Relaxed point defects in Ba5Si8O21 (C2/c)

Each is one defect in a periodic cell, named by the atoms that it adds and removes. Nearby atoms may have rearranged, and its site needn't be the most stable one. Unless it was free, the lattice is the bulk crystal's, which may come from another functional.

One O vacancy (Ba20O83Si32, charge +2), loosely relaxed in r2SCAN:
135
Lattice="0 -9.4117 0 -1.9562 0 13.7809 -16.4512 -2.3529 -0.018" pbc="T T T"
O -11.165 -7.125 0.029
O -11.22 -2.45 0.003
O -15.22 -9.295 0.82
Ba -3.818 -7.092 0.778
Ba -3.768 -2.448 0.76
O -8.721 -7.089 1.126
O -8.796 -2.333 1.137
Si -10.278 -7.382 1.339
Si -10.352 -2.637 1.338
Ba -7.395 -9.538 1.611
O -2.126 -9.297 1.619
Ba -7.399 -4.815 1.618
O -2.127 -4.648 1.617
O -15.454 -4.232 1.664
O -10.369 -8.954 1.875
O -12.863 -5.004 1.942
O -10.394 -4.219 1.875
O -12.89 -9.46 2.028
Si -14.494 -9.691 2.164
O -5.853 -2.307 2.429
O -14.674 -11.293 2.46
O -5.855 -6.973 2.492
Si -14.346 -5.143 2.517
O -14.817 -6.656 2.636
O -11.03 -1.87 2.65
O -10.881 -6.601 2.678
Si -11.472 -9.712 2.823
Si -11.418 -5.071 2.805
Si -15.496 -3.136 2.951
Si -2.058 -5.053 3.146
Si -2.009 -0.367 3.117
O -2.537 -6.611 3.323
O -2.577 -1.889 3.287
O -15.013 -9.038 3.579
O -16.881 -2.787 3.638
Si -15.435 -7.498 3.93
O -0.583 -4.945 3.861
O -14.594 -4.184 3.863
Si -5.986 -7.346 4.022
Si -6.015 -2.622 3.971
O -6.545 -8.875 4.173
O -6.481 -4.177 4.164
O -3.01 -4.238 4.191
O -2.714 -8.958 4.329
O -11.581 -4.691 4.326
O -11.524 -9.335 4.359
Si -3.081 -2.673 4.647
Si -2.988 -7.385 4.696
O -7.189 -1.818 4.788
O -4.597 -7.215 4.879
O -7.075 -6.516 4.928
O -4.667 -2.346 4.863
Ba -9.9 -7.148 5.234
Ba -10.012 -2.44 5.219
O -14.881 -7.066 5.342
Si -7.149 -9.71 5.474
Si -7.094 -4.95 5.495
O -8.649 -4.647 5.743
O -8.693 -9.392 5.768
O -2.308 -2.359 5.993
O -2.281 -7.006 6.059
Ba -13.405 -9.249 6.228
Ba -13.453 -4.877 6.265
O -6.244 -9.579 6.788
O -6.197 -4.741 6.808
Ba -0.981 -4.691 6.848
O -12.281 -2.316 6.913
Ba -1.137 -0.034 6.946
O -12.086 -7.059 6.971
Ba -4.785 -6.931 7.643
O -16.058 -4.682 7.627
O -16.031 -9.577 7.672
Ba -4.793 -2.298 7.651
O -9.636 -7.047 7.995
O -9.804 -2.379 7.957
Si -11.357 -2.088 8.213
Si -11.183 -6.792 8.276
O -3.311 -9.442 8.473
Ba -8.371 -9.348 8.497
O -3.157 -4.7 8.48
Ba -8.369 -4.574 8.493
O -11.424 -9.918 8.723
O -11.326 -5.207 8.76
O -13.826 -9.039 8.953
O -13.832 -4.663 8.999
Si -15.454 -9.074 9.059
Si -15.444 -4.38 9.056
O -6.849 -7.134 9.347
O -15.948 -7.539 9.377
O -6.841 -2.445 9.39
O -15.643 -2.813 9.462
O -11.751 -7.572 9.619
O -11.937 -2.866 9.562
Si -12.396 -9.076 9.743
Si -12.392 -4.427 9.739
Si -3.047 -8.993 9.968
Si -3.065 -4.308 10.008
O -3.563 -7.449 10.158
O -3.472 -2.727 10.191
O -1.481 -9.042 10.391
O -16.036 -5.17 10.363
O -15.813 -9.868 10.451
Si -16.338 -11.405 10.689
Si -16.446 -6.721 10.71
O -1.619 -4.498 10.748
Si -7.012 -6.799 10.882
Si -6.936 -2.08 10.926
O -4.076 -5.088 11.032
O -7.455 -9.95 11.075
O -7.504 -5.251 11.065
O -3.794 -0.38 11.189
O -12.464 -9.504 11.26
O -12.4 -4.802 11.275
Si -4.094 -6.652 11.488
Si -3.946 -1.969 11.565
O -8.139 -7.62 11.744
O -5.651 -7.032 11.768
O -8.031 -2.893 11.835
O -5.54 -2.242 11.774
O -15.902 -7.084 12.155
Ba -10.887 -7.004 12.176
O -16.044 -2.443 12.181
Ba -10.925 -2.29 12.155
Si -8.067 -9.155 12.394
Si -8.051 -4.453 12.412
O -9.603 -9.504 12.686
O -9.598 -4.747 12.708
O -3.286 -6.932 12.827
Ba -14.437 -4.716 12.893
O -3.178 -2.314 12.91
Ba -14.519 -9.366 12.981
Ba -2.06 -9.182 13.5
Ba -2.022 -4.758 13.646
O -7.144 -9.288 13.699
O -7.12 -4.661 13.705

One O vacancy (Ba20O83Si32), loosely relaxed in r2SCAN:
135
Lattice="0 -9.4117 0 -1.9562 0 13.7809 -16.4512 -2.3529 -0.018" pbc="T T T"
Ba -16.449 -7.074 0.088
O -11.278 -2.464 0.057
Ba -16.435 -2.354 0.135
Ba -3.841 -7.078 0.767
Ba -3.827 -2.385 0.765
O -14.741 -9.435 0.907
O -15.161 -4.764 0.906
O -8.915 -7.194 1.128
O -8.837 -2.245 1.111
Si -10.509 -7.298 1.296
Si -10.383 -2.578 1.384
Ba -7.423 -9.5 1.581
O -2.523 -9.335 1.609
Ba -7.502 -4.838 1.598
O -2.502 -4.641 1.613
O -10.927 -8.855 1.664
O -12.818 -4.686 2.023
O -10.31 -4.106 2.065
Si -14.106 -9.828 2.319
Si -14.392 -5.067 2.254
O -5.954 -7.005 2.465
O -5.915 -2.308 2.476
O -14.462 -11.397 2.676
O -14.396 -6.641 2.701
O -10.978 -6.499 2.671
O -11.043 -1.759 2.663
Si -11.785 -9.693 2.803
Si -11.456 -4.948 2.887
O -16.81 -7.402 3.032
Si -1.988 -5.071 3.045
O -16.89 -2.595 3.129
Si -2.06 -0.339 3.061
O -2.473 -6.606 3.36
O -2.497 -1.893 3.353
O -14.811 -9.026 3.597
O -14.949 -4.316 3.605
Si -15.339 -7.481 3.748
Si -15.401 -2.741 3.777
Si -6.014 -7.388 4
Si -5.989 -2.714 4.001
O -6.567 -4.242 4.138
O -6.512 -8.941 4.155
O -11.634 -9.239 4.323
O -2.647 -8.954 4.365
O -11.599 -4.647 4.433
O -2.484 -4.248 4.372
Si -2.973 -7.386 4.71
Si -2.933 -2.705 4.706
O -4.6 -7.221 4.809
O -4.566 -2.654 4.81
O -7.121 -6.591 4.913
O -7.047 -1.886 4.945
Ba -10.061 -7.175 5.24
Ba -10.04 -2.442 5.213
O -15.279 -7.054 5.276
O -15.26 -2.33 5.301
Si -7.124 -9.726 5.486
Si -7.166 -5.024 5.478
O -8.683 -9.43 5.713
O -8.717 -4.71 5.724
Ba -13.693 -9.505 6.119
O -2.339 -6.989 6.104
Ba -13.714 -4.832 6.1
O -2.327 -2.271 6.1
O -6.242 -9.494 6.803
O -6.266 -4.816 6.785
O -12.185 -2.204 6.94
Ba -1.032 -9.391 6.978
O -12.22 -6.962 6.965
Ba -1.019 -4.693 6.973
Ba -4.819 -2.33 7.641
Ba -4.821 -7.027 7.65
O -16.096 -9.377 7.769
O -16.107 -4.667 7.766
O -9.72 -2.405 7.95
O -9.745 -7.132 7.964
Si -11.26 -2.075 8.243
Si -11.284 -6.798 8.257
O -3.533 -9.467 8.515
Ba -8.384 -9.335 8.486
O -3.532 -4.76 8.518
Ba -8.4 -4.63 8.48
O -11.226 -9.955 8.905
O -13.743 -9.392 8.901
O -11.247 -5.258 8.893
O -13.75 -4.658 8.879
Si -15.333 -9.065 9.119
Si -15.341 -4.35 9.113
O -6.867 -7.11 9.398
O -6.871 -2.432 9.398
O -11.883 -7.598 9.583
O -15.391 -7.498 9.574
O -11.867 -2.888 9.555
O -15.412 -2.787 9.577
Si -12.379 -4.429 9.746
Si -12.37 -9.149 9.76
O -17.834 -11.506 9.936
Si -3.009 -9.059 9.949
O -17.819 -6.802 9.919
Si -2.994 -4.349 9.946
O -3.416 -7.501 10.264
O -3.405 -2.795 10.265
O -15.854 -9.841 10.47
O -15.85 -5.139 10.46
Si -16.365 -11.395 10.639
Si -16.351 -6.694 10.628
Si -6.933 -6.717 10.927
Si -6.937 -2.031 10.925
O -7.459 -9.893 11.064
O -7.483 -5.18 11.079
O -12.51 -9.475 11.302
O -3.508 -5.151 11.28
O -12.526 -4.748 11.288
O -3.543 -0.445 11.275
Si -3.878 -6.712 11.622
Si -3.886 -2.01 11.62
O -5.51 -6.831 11.734
O -5.515 -2.163 11.727
O -8.008 -7.536 11.859
O -8.022 -2.827 11.87
O -16.271 -7.108 12.154
Ba -11.014 -6.941 12.153
O -16.281 -2.386 12.166
Ba -11.016 -2.248 12.165
Si -8.082 -9.11 12.391
Si -8.096 -4.399 12.412
O -9.642 -9.403 12.609
O -9.657 -4.696 12.64
Ba -14.634 -9.261 12.967
O -3.24 -7.125 13.01
Ba -14.683 -4.587 12.99
O -3.251 -2.414 13.009
O -7.211 -9.34 13.714
O -7.229 -4.638 13.734
O -13.262 -6.88 13.75

One O vacancy (Ba20O83Si32, charge +1, atomic moments summing to 0.5 μB), loosely relaxed in r2SCAN:
135
Lattice="0 -9.4117 0 -1.9562 0 13.7809 -16.4512 -2.3529 -0.018" pbc="T T T"
O -11.213 -2.485 0.045
O -11.206 -7.141 0.059
O -15.122 -9.263 0.747
Ba -3.745 -7.128 0.789
O -15.143 -4.66 0.813
Ba -3.722 -2.459 0.78
O -8.765 -2.352 1.12
O -8.759 -7.059 1.153
Si -10.316 -7.367 1.37
Si -10.316 -2.672 1.361
Ba -7.41 -9.525 1.614
Ba -7.394 -4.814 1.61
O -2.16 -4.661 1.642
O -2.077 -9.321 1.709
O -10.372 -8.94 1.911
O -12.873 -9.621 2.024
O -12.84 -4.874 2.021
O -10.334 -4.23 1.952
Si -14.493 -9.708 2.116
Si -14.451 -5.064 2.169
O -14.894 -11.299 2.38
O -5.84 -2.299 2.443
O -5.845 -6.969 2.489
O -14.773 -6.613 2.574
O -10.938 -6.592 2.703
O -10.945 -1.882 2.684
Si -11.455 -9.746 2.837
Si -11.436 -5.041 2.85
Si -2.035 -5.068 3.165
Si -2.006 -0.342 3.225
O -2.528 -6.624 3.364
O -2.476 -1.904 3.375
O -14.965 -9 3.52
O -14.9 -4.233 3.544
Si -15.369 -2.688 3.705
Si -15.375 -7.439 3.848
O -16.991 -7.315 3.799
O -16.958 -2.582 3.935
Si -6.005 -7.318 4.022
Si -5.999 -2.62 3.983
O -6.52 -8.861 4.185
O -6.487 -4.169 4.181
O -2.926 -8.97 4.321
O -2.942 -4.26 4.264
O -11.54 -9.352 4.367
O -11.535 -4.665 4.384
Si -3.05 -7.387 4.719
Si -3.048 -2.691 4.701
O -7.162 -1.807 4.806
O -4.646 -7.106 4.912
O -7.14 -6.503 4.885
O -4.642 -2.372 4.865
Ba -9.942 -7.126 5.235
Ba -10.005 -2.441 5.237
O -14.866 -7.055 5.296
Si -7.143 -9.694 5.478
Si -7.111 -4.954 5.501
O -8.69 -9.375 5.748
O -8.656 -4.631 5.774
O -2.316 -7.05 6.08
O -2.331 -2.376 6.077
Ba -13.453 -9.288 6.192
Ba -13.499 -4.885 6.153
O -6.25 -9.563 6.799
O -6.204 -4.782 6.813
Ba -0.982 -4.715 6.825
O -12.28 -2.326 6.907
Ba -1.166 -9.434 6.991
O -12.122 -6.995 6.987
O -16.033 -9.554 7.628
O -16.027 -4.599 7.608
Ba -4.786 -6.969 7.695
Ba -4.815 -2.319 7.665
O -9.653 -7.063 7.971
O -9.81 -2.384 7.968
Si -11.367 -2.097 8.213
Si -11.191 -6.777 8.282
O -3.476 -9.463 8.474
Ba -8.396 -9.342 8.493
O -3.163 -4.757 8.498
Ba -8.383 -4.591 8.518
O -11.433 -9.928 8.726
O -13.837 -9.036 8.935
O -11.247 -5.218 8.854
O -13.77 -4.736 8.91
Si -15.467 -9.052 9.019
Si -15.361 -4.353 9.026
O -15.959 -7.509 9.298
O -6.866 -7.137 9.365
O -6.885 -2.414 9.39
O -15.415 -2.792 9.498
O -11.756 -7.58 9.616
O -11.958 -2.876 9.554
Si -12.412 -9.08 9.734
Si -12.391 -4.443 9.749
Si -3.009 -9.048 9.931
O -17.837 -11.521 9.982
Si -3.065 -4.348 10.024
O -3.451 -7.498 10.221
O -3.556 -2.788 10.202
O -15.997 -5.144 10.31
O -15.871 -9.84 10.397
Si -16.325 -11.406 10.597
Si -16.417 -6.693 10.648
O -1.588 -4.435 10.715
Si -6.987 -6.798 10.905
Si -6.979 -2.035 10.924
O -7.54 -9.92 11.073
O -7.433 -5.232 11.085
O -3.995 -5.161 11.098
O -12.5 -9.517 11.247
O -3.596 -0.434 11.229
O -12.481 -4.782 11.289
Si -4.028 -6.73 11.555
Si -3.96 -1.994 11.578
O -8.14 -7.577 11.777
O -5.613 -7.084 11.753
O -8.042 -2.884 11.835
O -5.575 -2.12 11.757
O -15.841 -7.104 12.061
O -16.156 -2.397 12.117
Ba -10.956 -6.971 12.196
Ba -10.962 -2.288 12.161
Si -8.113 -9.119 12.41
Si -8.035 -4.444 12.416
O -9.653 -9.456 12.699
O -9.584 -4.758 12.684
O -3.281 -7.025 12.918
O -3.285 -2.403 12.947
Ba -14.574 -9.351 12.965
Ba -14.604 -4.673 12.956
Ba -1.959 -9.384 13.686
O -7.178 -9.279 13.704
Ba -18.39 -7.033 13.66
O -7.114 -4.635 13.718

N in place of one O atom (Ba20NO83Si32, charge -1), loosely relaxed in r2SCAN:
136
Lattice="0 -9.4117 0 -1.9562 0 13.7809 -16.4512 -2.3529 -0.018" pbc="T T T"
O -11.156 -2.451 0.045
O -11.142 -7.18 0.08
O -15.243 -9.338 0.775
Ba -3.696 -7.191 0.774
O -15.104 -4.627 0.763
Ba -3.706 -2.466 0.772
O -8.707 -7.059 1.125
O -8.721 -2.394 1.119
Si -10.257 -7.397 1.402
Si -10.288 -2.657 1.377
Ba -7.423 -9.532 1.62
O -2.155 -9.386 1.632
Ba -7.406 -4.827 1.6
O -2.157 -4.673 1.62
O -10.376 -4.238 1.902
N -12.864 -9.532 2.014
O -10.24 -8.932 2.018
Si -14.487 -9.711 2.144
O -12.874 -4.983 2.057
Si -14.506 -5.05 2.163
O -14.97 -11.287 2.479
O -5.817 -6.991 2.45
O -14.962 -6.588 2.501
O -5.835 -2.274 2.464
O -10.865 -6.576 2.716
O -10.849 -1.87 2.707
Si -11.468 -9.731 2.848
Si -11.44 -5.051 2.847
Si -2.08 -5.07 3.151
Si -2.062 -0.389 3.157
O -2.535 -6.641 3.317
O -2.575 -1.942 3.32
O -15.115 -8.965 3.508
O -14.95 -4.233 3.511
Si -15.458 -7.411 3.831
Si -15.415 -2.683 3.812
O -0.64 -4.901 3.897
O -0.602 -0.313 3.875
Si -6 -7.315 3.986
Si -6.019 -2.606 3.999
O -3.011 -8.985 4.216
O -6.492 -8.862 4.18
O -3.083 -4.287 4.183
O -6.53 -4.149 4.168
O -11.428 -9.408 4.428
O -11.529 -4.639 4.372
Si -3.061 -7.417 4.666
Si -3.092 -2.727 4.665
O -7.161 -6.499 4.808
O -7.163 -1.782 4.837
O -4.649 -7.08 4.883
O -4.673 -2.376 4.903
Ba -10.009 -7.175 5.247
Ba -10.017 -2.39 5.241
O -14.899 -6.988 5.254
O -14.896 -2.28 5.255
Si -7.096 -9.667 5.501
Si -7.14 -4.972 5.475
O -8.624 -9.325 5.823
O -8.677 -4.644 5.769
Ba -13.575 -9.436 6.016
O -2.303 -7.106 6.02
O -2.319 -2.435 6.015
Ba -13.594 -4.723 6.081
O -6.157 -9.53 6.795
Ba -17.382 -7.078 6.826
O -6.217 -4.841 6.78
Ba -17.362 -2.362 6.785
O -12.168 -6.969 6.939
O -12.147 -2.24 6.964
O -16.099 -9.424 7.677
Ba -4.734 -6.98 7.653
O -16.103 -4.774 7.667
Ba -4.707 -2.271 7.677
O -9.734 -7.084 8.036
O -9.697 -2.368 8.02
Si -11.289 -6.773 8.262
Si -11.247 -2.053 8.272
O -3.139 -9.465 8.481
Ba -8.371 -9.317 8.504
O -3.309 -4.76 8.462
Ba -8.389 -4.612 8.476
O -11.323 -5.209 8.831
O -11.257 -9.91 8.872
O -13.78 -9.363 8.893
O -13.814 -4.491 8.888
Si -15.437 -4.356 9.04
Si -15.388 -9.087 9.051
O -6.83 -2.427 9.346
O -15.551 -7.507 9.45
O -6.836 -7.136 9.353
O -15.797 -2.793 9.381
O -11.929 -7.562 9.575
O -11.861 -2.851 9.595
Si -12.402 -9.122 9.748
Si -12.416 -4.386 9.737
Si -3.018 -9.057 10.005
Si -3.003 -4.353 9.962
O -3.521 -7.501 10.188
O -3.476 -2.799 10.204
O -17.885 -6.824 10.319
O -15.928 -9.857 10.392
O -15.867 -5.143 10.407
Si -16.355 -11.408 10.703
O -1.531 -9.152 10.66
Si -16.303 -6.706 10.664
Si -6.978 -6.783 10.888
Si -6.973 -2.096 10.886
O -7.449 -9.954 11.073
O -7.497 -5.241 11.052
O -3.954 -0.454 11.077
O -3.779 -5.149 11.164
O -12.492 -9.473 11.286
O -12.527 -4.781 11.263
Si -4.012 -2.019 11.547
Si -3.992 -6.721 11.554
O -5.599 -6.952 11.75
O -8.126 -2.899 11.733
O -8.092 -7.611 11.76
O -5.606 -2.349 11.75
O -15.865 -2.425 12.141
O -15.981 -7.093 12.162
Ba -11.001 -7.003 12.168
Ba -10.994 -2.273 12.159
Si -8.066 -9.153 12.393
Si -8.101 -4.436 12.374
O -9.607 -9.485 12.674
O -9.64 -4.774 12.655
O -3.286 -7.096 12.914
O -3.273 -2.327 12.908
Ba -14.575 -4.67 13.034
Ba -14.599 -9.378 13.089
Ba -18.326 -11.726 13.706
O -7.141 -9.313 13.692
Ba -18.347 -7.07 13.69
O -7.177 -4.581 13.675

N in place of one O atom (Ba20NO83Si32, charge +1, atomic moments summing to 1.3 μB), loosely relaxed in r2SCAN:
136
Lattice="0 -9.4117 0 -1.9562 0 13.7809 -16.4512 -2.3529 -0.018" pbc="T T T"
O -11.208 -7.154 0.077
O -11.224 -2.464 0.076
O -15.153 -9.38 0.823
Ba -3.805 -7.099 0.763
Ba -3.796 -2.426 0.757
O -15.162 -4.727 0.859
O -8.751 -7.013 1.12
O -8.772 -2.308 1.126
Si -10.297 -7.334 1.382
Si -10.319 -2.628 1.388
Ba -7.406 -9.498 1.609
O -2.354 -9.362 1.576
Ba -7.412 -4.784 1.608
O -2.336 -4.658 1.6
O -12.81 -9.474 2.009
O -10.297 -8.887 1.982
O -12.814 -4.831 2.016
O -10.315 -4.175 2.01
Si -14.409 -9.734 2.164
Si -14.405 -5.128 2.182
O -14.56 -11.351 2.495
O -5.869 -6.976 2.476
O -5.864 -2.276 2.466
O -14.583 -6.688 2.611
O -10.909 -6.545 2.711
O -10.949 -1.826 2.702
Si -11.424 -9.681 2.864
Si -11.427 -5.004 2.877
Si -2.046 -5.073 3.098
Si -2.095 -0.357 3.077
O -2.515 -6.629 3.334
O -2.496 -1.922 3.326
O -16.925 -7.339 3.479
O -0.498 -0.215 3.456
O -14.916 -9.053 3.574
O -14.907 -4.316 3.552
Si -15.385 -2.778 3.581
Si -15.356 -7.479 3.82
Si -5.993 -7.335 4.01
Si -5.986 -2.632 4.002
O -6.503 -8.881 4.177
O -6.495 -4.179 4.17
O -2.834 -8.981 4.296
O -2.801 -4.269 4.31
O -11.543 -9.312 4.399
O -11.574 -4.653 4.414
Si -3.011 -7.4 4.692
Si -2.996 -2.691 4.69
O -4.613 -7.14 4.872
O -7.112 -6.524 4.896
O -4.602 -2.436 4.857
O -7.108 -1.824 4.885
Ba -9.931 -7.14 5.249
Ba -10.005 -2.435 5.247
N -15.041 -2.241 5.244
O -15.004 -7.063 5.308
Si -7.113 -9.687 5.494
Si -7.116 -4.968 5.491
O -8.664 -9.378 5.758
O -8.667 -4.659 5.75
O -2.29 -7.063 6.061
O -2.285 -2.315 6.053
Ba -13.486 -9.289 6.201
Ba -13.559 -4.89 6.167
O -6.214 -9.508 6.807
O -6.22 -4.782 6.806
Ba -0.998 -4.715 6.893
O -12.225 -2.253 6.935
Ba -1.128 -9.408 7.05
O -12.169 -7 6.983
Ba -4.823 -2.326 7.642
O -16.118 -9.436 7.714
Ba -4.817 -6.983 7.65
O -16.102 -4.693 7.684
O -9.716 -7.102 8.003
O -9.763 -2.396 7.978
Si -11.31 -2.08 8.245
Si -11.254 -6.797 8.294
O -3.39 -9.459 8.488
Ba -8.381 -9.345 8.499
O -3.348 -4.746 8.463
Ba -8.393 -4.605 8.496
O -11.315 -9.935 8.843
O -13.801 -9.306 8.928
O -11.3 -5.234 8.853
O -13.795 -4.621 8.899
Si -15.414 -9.067 9.083
Si -15.401 -4.349 9.064
O -6.873 -7.124 9.358
O -6.882 -2.421 9.36
O -15.597 -7.485 9.457
O -15.593 -2.774 9.461
O -11.881 -7.588 9.606
O -11.912 -2.873 9.574
Si -12.407 -9.134 9.77
Si -12.41 -4.42 9.753
Si -3.07 -9.04 9.983
Si -3.047 -4.334 9.962
O -3.521 -7.481 10.202
O -3.505 -2.773 10.196
O -1.482 -9.152 10.298
O -1.474 -4.446 10.331
O -15.903 -9.836 10.446
O -15.898 -5.126 10.418
Si -16.36 -11.397 10.675
Si -16.351 -6.685 10.672
Si -6.991 -6.768 10.894
Si -6.987 -2.068 10.898
O -7.48 -9.929 11.066
O -7.499 -5.221 11.059
O -3.811 -5.126 11.175
O -3.807 -0.428 11.202
O -12.516 -9.497 11.302
O -12.523 -4.782 11.286
Si -4.003 -6.703 11.564
Si -3.994 -2.015 11.565
O -5.607 -6.956 11.749
O -5.598 -2.27 11.744
O -8.109 -7.582 11.776
O -8.106 -2.873 11.785
O -16.036 -7.088 12.17
Ba -10.981 -6.975 12.18
O -16.07 -2.403 12.173
Ba -10.996 -2.277 12.172
Si -8.098 -9.133 12.386
Si -8.104 -4.427 12.385
O -9.644 -9.458 12.651
O -9.651 -4.743 12.656
O -3.274 -7.074 12.919
O -3.269 -2.377 12.924
Ba -14.603 -9.338 12.991
Ba -14.607 -4.648 12.991
Ba -1.988 -9.402 13.701
O -7.189 -9.302 13.694
Ba -1.976 -4.709 13.742
O -7.191 -4.608 13.69

N in place of one O atom (Ba20NO83Si32, atomic moments summing to 0.7 μB), loosely relaxed in r2SCAN:
136
Lattice="0 -9.4117 0 -1.9562 0 13.7809 -16.4512 -2.3529 -0.018" pbc="T T T"
O -11.177 -7.178 0.072
O -11.174 -2.453 0.065
O -15.092 -9.345 0.749
Ba -3.724 -7.158 0.773
O -15.108 -4.633 0.767
Ba -3.724 -2.446 0.779
O -8.738 -2.371 1.147
O -8.743 -7.069 1.16
Si -10.297 -7.381 1.393
Si -10.293 -2.673 1.383
Ba -7.391 -9.529 1.621
O -2.139 -9.345 1.604
Ba -7.385 -4.818 1.626
O -2.152 -4.648 1.607
O -10.346 -4.244 1.931
O -12.844 -9.616 2.04
O -10.338 -8.947 1.956
Si -14.471 -9.752 2.144
O -12.853 -4.895 2.051
Si -14.48 -5.036 2.161
O -14.835 -11.315 2.487
O -5.835 -6.986 2.464
O -14.833 -6.601 2.503
O -5.838 -2.281 2.461
O -10.927 -6.594 2.713
O -10.912 -1.892 2.713
Si -11.437 -9.758 2.866
Si -11.438 -5.043 2.861
Si -2.039 -5.058 3.131
Si -2.031 -0.346 3.129
O -2.543 -6.611 3.31
O -2.527 -1.903 3.304
O -14.958 -8.966 3.494
O -14.963 -4.251 3.513
Si -15.38 -7.415 3.814
O -0.555 -4.962 3.801
Si -15.376 -2.691 3.817
O -0.552 -0.238 3.809
Si -6 -7.313 4.003
Si -5.992 -2.608 4.001
O -2.972 -8.961 4.206
O -6.497 -8.86 4.181
O -2.967 -4.25 4.211
O -6.477 -4.157 4.189
O -11.52 -9.373 4.397
O -11.497 -4.655 4.391
Si -3.052 -7.395 4.661
Si -3.042 -2.68 4.656
O -7.149 -6.495 4.842
O -7.143 -1.795 4.841
O -4.642 -7.085 4.889
O -4.632 -2.363 4.878
Ba -10.006 -7.132 5.292
O -14.87 -7.023 5.258
Ba -9.997 -2.428 5.274
O -14.863 -2.274 5.251
Si -7.108 -9.673 5.491
Si -7.095 -4.964 5.502
O -8.649 -9.346 5.78
O -8.632 -4.62 5.796
O -2.296 -7.079 6.013
O -2.287 -2.366 6.009
Ba -13.57 -9.421 6.136
Ba -13.582 -4.744 6.119
O -6.195 -9.527 6.801
Ba -17.387 -7.062 6.771
O -6.17 -4.828 6.805
Ba -17.368 -2.367 6.778
O -12.169 -2.425 6.935
O -12.15 -6.946 6.977
O -16.087 -9.501 7.64
O -16.082 -4.769 7.641
Ba -4.683 -6.942 7.678
Ba -4.692 -2.241 7.664
O -9.691 -7.019 8.031
O -9.735 -2.372 8.096
Si -11.248 -6.732 8.282
Si -11.311 -2.116 8.254
O -3.139 -9.45 8.492
Ba -8.373 -9.284 8.489
O -3.104 -4.731 8.507
Ba -8.352 -4.609 8.521
N -11.47 -9.843 8.56
O -11.314 -5.164 8.837
Si -15.523 -9.045 9.042
O -13.894 -9.028 8.968
O -13.842 -4.566 8.965
Si -15.466 -4.383 9.044
O -16.008 -7.512 9.359
O -6.819 -7.137 9.354
O -15.788 -2.81 9.384
O -6.817 -2.421 9.353
O -11.838 -7.496 9.637
O -11.931 -2.843 9.616
Si -12.445 -9.023 9.721
Si -12.425 -4.398 9.77
Si -3.012 -9.048 10.018
Si -3.056 -4.329 10.038
O -3.487 -7.486 10.201
O -3.558 -2.774 10.198
O -15.947 -9.868 10.391
O -15.998 -5.156 10.386
Si -16.352 -11.427 10.699
O -1.527 -9.186 10.679
Si -16.435 -6.702 10.716
O -1.611 -4.418 10.801
Si -6.979 -6.817 10.896
Si -6.991 -2.092 10.89
O -7.511 -9.964 11.063
O -7.46 -5.267 11.087
O -4.037 -5.15 11.058
O -3.955 -0.422 11.103
O -12.458 -9.486 11.236
O -12.488 -4.789 11.301
Si -4.039 -6.711 11.541
Si -4.045 -1.988 11.555
O -8.134 -7.624 11.737
O -8.127 -2.924 11.732
O -5.619 -7.081 11.769
O -5.635 -2.296 11.785
O -15.851 -7.132 12.12
O -15.846 -2.42 12.14
Ba -10.962 -6.995 12.174
Ba -10.972 -2.3 12.156
Si -8.097 -9.157 12.39
Si -8.074 -4.453 12.396
O -9.634 -9.49 12.694
O -9.612 -4.787 12.694
O -3.274 -6.994 12.896
O -3.285 -2.311 12.904
Ba -14.548 -9.4 12.982
Ba -14.563 -4.695 13.001
Ba -18.349 -11.742 13.662
O -7.166 -9.3 13.688
Ba -18.357 -7.037 13.693
O -7.151 -4.587 13.7
